Relaxed structures: P213 RuSi(110) on Pmc21 ScAlN2(110) [wurtzite (10-10)]

1 cell of RuSi(110) on 1 of ScAlN2(110), with [001] along [001]; the film is strained by +5.0% and +2.0% in the plane and −2.9% along its normal. The learned potential PET-MAD placed the film on the substrate, for up to three pairs of terminations. DFT then relaxed up to 6 Å on each side of the interface, with the rest of the substrate held and the rest of the film rigid, and the same atoms of each slab alone.

The interface (14 Al, 28 N, 28 Ru, 14 Sc and 28 Si atoms), relaxed in r2SCAN+rVV10:
112
Lattice="4.9339 0 0 0 6.7844 0 0 0 56" pbc="T T F"
Sc 2.516 4.677 7.176
N 4.404 1.122 7.293
N 4.497 4.73 7.335
Al 2.668 1.223 7.658
Al 0.035 6.357 8.142
N 1.935 6.409 8.109
Sc 4.923 2.88 8.166
N 2.164 2.896 8.271
Sc 2.455 6.293 10.136
N 4.607 6.376 10.105
N 4.436 2.754 10.194
Al 2.566 2.873 10.188
N 1.969 1.298 10.999
Al 0.078 1.21 11.069
Sc 4.924 4.517 11.111
N 2.157 4.477 11.156
Sc 2.464 1.184 12.996
N 4.626 1.225 12.973
Al 2.559 4.495 13.042
N 4.437 4.391 13.1
N 1.97 2.951 13.909
Al 0.092 2.847 13.967
N 2.159 6.117 14.036
Sc 4.931 6.158 14.012
Sc 2.464 2.81 15.892
N 4.626 2.852 15.869
Al 2.559 6.121 15.938
N 4.437 6.018 15.996
N 1.97 4.577 16.805
N 2.159 0.959 16.932
Sc 4.931 1 16.909
Al 0.092 4.473 16.863
Al 2.559 0.963 18.834
Sc 2.464 4.436 18.789
N 4.626 4.478 18.765
N 4.437 0.86 18.892
N 1.97 6.203 19.701
N 2.159 2.585 19.828
Sc 4.931 2.627 19.805
Al 0.092 6.1 19.76
Al 2.566 2.597 21.713
Sc 2.46 6.072 21.695
N 4.626 6.099 21.66
N 4.448 2.509 21.781
Al 0.105 0.946 22.629
N 1.988 1.063 22.592
N 2.146 4.198 22.713
Sc 4.921 4.263 22.723
N 4.631 0.959 24.493
Sc 2.486 1.041 24.581
Al 2.531 4.246 24.588
N 4.405 4.115 24.72
N 2.005 5.913 25.336
Al 0.083 2.526 25.59
N 1.968 2.8 25.631
Sc 4.809 5.917 25.671
Si 2.369 6.311 27.004
Si 2.743 2.739 27.298
Ru 4.217 0.877 27.646
Ru 0.584 3.187 28.327
Ru 3.153 4.864 28.484
Ru 1.786 0.672 28.981
Si 0.48 5.473 29.021
Si 4.646 1.621 29.826
Si 2.156 3.245 30.107
Si 2.884 6.001 30.68
Ru 4.407 4.051 30.842
Ru 3.088 1.506 31.541
Ru 0.654 6.671 31.51
Ru 1.908 4.118 32.32
Si 0.451 2.185 32.358
Si 4.623 4.983 32.946
Si 2.158 6.617 33.372
Ru 4.376 0.7 33.997
Si 2.917 2.633 33.957
Ru 0.666 3.291 34.751
Ru 3.135 4.919 34.796
Ru 1.908 0.726 35.55
Si 0.451 5.577 35.588
Si 4.623 1.591 36.176
Si 2.158 3.224 36.602
Ru 4.376 4.092 37.227
Si 2.917 6.025 37.187
Ru 3.135 1.527 38.026
Ru 0.666 6.683 37.98
Si 0.451 2.185 38.818
Ru 1.908 4.118 38.779
Si 4.623 4.983 39.405
Si 2.158 6.617 39.832
Si 2.917 2.633 40.416
Ru 4.376 0.7 40.457
Ru 0.666 3.291 41.21
Ru 3.135 4.919 41.255
Ru 1.908 0.726 42.009
Si 0.451 5.577 42.047
Si 4.623 1.591 42.635
Si 2.158 3.224 43.061
Si 2.917 6.025 43.646
Ru 4.376 4.092 43.686
Ru 0.663 6.681 44.42
Ru 3.131 1.541 44.471
Ru 1.925 4.116 45.241
Si 0.426 2.23 45.279
Si 4.562 4.945 45.864
Si 2.142 6.738 46.263
Ru 4.387 0.651 46.84
Si 2.895 2.74 47.077
Ru 0.524 3.313 47.588
Ru 3.048 5.072 47.698
Si 0.588 5.636 48.226
Ru 1.963 0.885 48.404
Si 4.51 1.556 48.958

The strained slab of P213 RuSi(110) alone (28 Ru and 28 Si atoms), relaxed in r2SCAN+rVV10:
56
Lattice="4.9339 0 0 0 6.7844 0 0 0 35.84" pbc="T T F"
Si 2.229 6.652 6.941
Ru 4.531 0.657 7.515
Si 3.18 2.64 7.585
Ru 0.762 3.193 8.232
Ru 3.174 4.913 8.317
Si 0.59 5.52 8.818
Ru 2.052 0.756 9.073
Si 4.755 1.536 9.641
Si 2.289 3.276 10.036
Si 3.056 6.021 10.636
Ru 4.547 4.136 10.674
Ru 3.297 1.562 11.489
Ru 0.826 6.702 11.465
Ru 2.07 4.147 12.234
Si 0.614 2.214 12.272
Si 4.786 5.012 12.86
Si 2.32 6.646 13.286
Ru 4.538 0.729 13.911
Si 3.079 2.662 13.871
Ru 0.829 3.32 14.664
Ru 3.297 4.948 14.71
Ru 2.07 0.755 15.463
Si 0.614 5.606 15.502
Si 4.786 1.62 16.09
Si 2.32 3.253 16.516
Ru 4.538 4.121 17.141
Si 3.079 6.054 17.101
Ru 3.297 1.556 17.94
Ru 0.829 6.712 17.894
Si 0.614 2.214 18.732
Ru 2.07 4.147 18.693
Si 4.786 5.012 19.319
Si 2.32 6.646 19.745
Si 3.079 2.662 20.33
Ru 4.538 0.729 20.37
Ru 0.829 3.32 21.124
Ru 3.297 4.948 21.169
Ru 2.07 0.755 21.923
Si 0.614 5.606 21.961
Si 4.786 1.62 22.549
Si 2.32 3.253 22.975
Ru 4.538 4.121 23.6
Si 3.079 6.054 23.56
Ru 0.826 6.71 24.334
Ru 3.293 1.57 24.385
Si 0.589 2.259 25.193
Ru 2.087 4.145 25.154
Si 4.724 4.974 25.778
Si 2.304 6.767 26.176
Ru 4.55 0.68 26.754
Si 3.058 2.769 26.991
Ru 0.687 3.342 27.502
Ru 3.21 5.101 27.612
Si 0.75 5.665 28.14
Ru 2.125 0.914 28.318
Si 4.672 1.585 28.872
